Relaxed crystal structures

TcBe3 (P4/mmm), relaxed in r2SCAN:
{"group": "P4/mmm", "cell": {"a": 3.317, "c": 3.475}, "sites": [["Tc", "1a", 0, 0, 0], ["Be", "1c", 0.5, 0.5, 0], ["Be", "2e", 0, 0.5, 0.5]]}

TcBe3 (P4/mmm), no spin, relaxed in r2SCAN:
{"group": "P4/mmm", "cell": {"a": 3.313, "c": 3.476}, "sites": [["Tc", "1a", 0, 0, 0], ["Be", "1c", 0.5, 0.5, 0], ["Be", "2e", 0, 0.5, 0.5]]}

U8Al23 (P4/mmm), no spin, relaxed in r2SCAN:
{"group": "P4/mmm", "cell": {"a": 8.375, "c": 8.53}, "sites": [["U", "4j", 0.2456, 0.2456, 0], ["U", "4k", 0.2512, 0.2512, 0.5], ["Al", "1b", 0, 0, 0.5], ["Al", "1c", 0.5, 0.5, 0], ["Al", "1d", 0.5, 0.5, 0.5], ["Al", "2e", 0, 0.5, 0.5], ["Al", "2f", 0, 0.5, 0], ["Al", "8s", 0.2514, 0, 0.255], ["Al", "8t", 0.2503, 0.5, 0.2483]]}

UAl3 (Pm-3m), no spin, relaxed in r2SCAN:
{"group": "Pm-3m", "cell": {"a": 4.222}, "sites": [["U", "1a", 0, 0, 0], ["Al", "3c", 0, 0.5, 0.5]]}
